Relaxed structures: Pb2Ti3O8

In Pb2Ti3O8, every Ti atom was replaced by V, Ge or Zr. Each began in the structure of Pb2Ti3O8, and the atoms and the lattice relaxed within its symmetry.

Pb2Ti3O8 (C2/m), relaxed in r2SCAN (VASP):
{"group": "C2/m", "cell": {"a": 12.339, "b": 6.024, "c": 5.155, "beta": 109.75}, "sites": [["O", "4i", 0.0864, 0, 0.3973], ["O", "4i", 0.0967, 0.5, 0.462], ["O", "8j", 0.0898, 0.2273, 0.8908], ["Pb", "4i", 0.2048, 0.5, 0.1622], ["Ti", "2a", 0, 0, 0], ["Ti", "4h", 0, 0.2587, 0.5]]}

Pb2Ti3O8 (C2/m), relaxed in PBEsol (Quantum ESPRESSO):
{"group": "C2/m", "cell": {"a": 12.104, "b": 6.01, "c": 5.13, "beta": 109.66}, "sites": [["O", "4i", 0.0882, 0, 0.3974], ["O", "4i", 0.0981, 0.5, 0.4626], ["O", "8j", 0.092, 0.2258, 0.8904], ["Pb", "4i", 0.2093, 0.5, 0.1633], ["Ti", "2a", 0, 0, 0], ["Ti", "4h", 0, 0.2595, 0.5]]}

Pb2V3O8 (C2/m), spin-polarized, relaxed in PBEsol (Quantum ESPRESSO):
{"group": "C2/m", "cell": {"a": 12.108, "b": 5.885, "c": 5.005, "beta": 109.33}, "sites": [["O", "4i", 0.0901, 0, 0.3944], ["O", "4i", 0.0952, 0.5, 0.4608], ["O", "8j", 0.0908, 0.2242, 0.8884], ["Pb", "4i", 0.2097, 0.5, 0.1689], ["V", "2a", 0, 0, 0], ["V", "4h", 0, 0.2548, 0.5]]}

Pb2Ge3O8 (C2/m), relaxed in PBEsol (Quantum ESPRESSO):
{"group": "C2/m", "cell": {"a": 12.618, "b": 5.866, "c": 5.001, "beta": 109.27}, "sites": [["Ge", "2a", 0, 0, 0], ["Ge", "4h", 0, 0.2563, 0.5], ["O", "4i", 0.0844, 0, 0.3973], ["O", "4i", 0.0935, 0.5, 0.4627], ["O", "8j", 0.084, 0.2256, 0.8864], ["Pb", "4i", 0.1967, 0.5, 0.1571]]}

Pb2Zr3O8 (C2/m), relaxed in PBEsol (Quantum ESPRESSO):
{"group": "C2/m", "cell": {"a": 12.11, "b": 6.469, "c": 5.525, "beta": 110.26}, "sites": [["O", "4i", 0.0902, 0, 0.4], ["O", "4i", 0.1005, 0.5, 0.449], ["O", "8j", 0.0983, 0.2266, 0.8933], ["Pb", "4i", 0.2066, 0.5, 0.1527], ["Zr", "2a", 0, 0, 0], ["Zr", "4h", 0, 0.2591, 0.5]]}

Pb2V3O8 (C2/m), held on the lattice of Pb2Ti3O8, spin-polarized, relaxed in r2SCAN (VASP):
{"group": "C2/m", "cell": {"a": 12.341, "b": 6.025, "c": 5.155, "beta": 109.75}, "sites": [["O", "4i", 0.0859, 0, 0.3795], ["O", "4i", 0.0954, 0.5, 0.4638], ["O", "8j", 0.087, 0.2276, 0.8773], ["Pb", "4i", 0.2006, 0.5, 0.1636], ["V", "2a", 0, 0, 0], ["V", "4h", 0, 0.2589, 0.5]]}

Pb2V3O8 (C2/m), held on the lattice of Pb2Ti3O8, spin-polarized, relaxed in PBEsol (Quantum ESPRESSO):
{"group": "C2/m", "cell": {"a": 12.107, "b": 6.01, "c": 5.13, "beta": 109.66}, "sites": [["O", "4i", 0.0884, 0, 0.3903], ["O", "4i", 0.0931, 0.5, 0.4615], ["O", "8j", 0.0892, 0.2222, 0.8835], ["Pb", "4i", 0.2039, 0.5, 0.1643], ["V", "2a", 0, 0, 0], ["V", "4h", 0, 0.2533, 0.5]]}
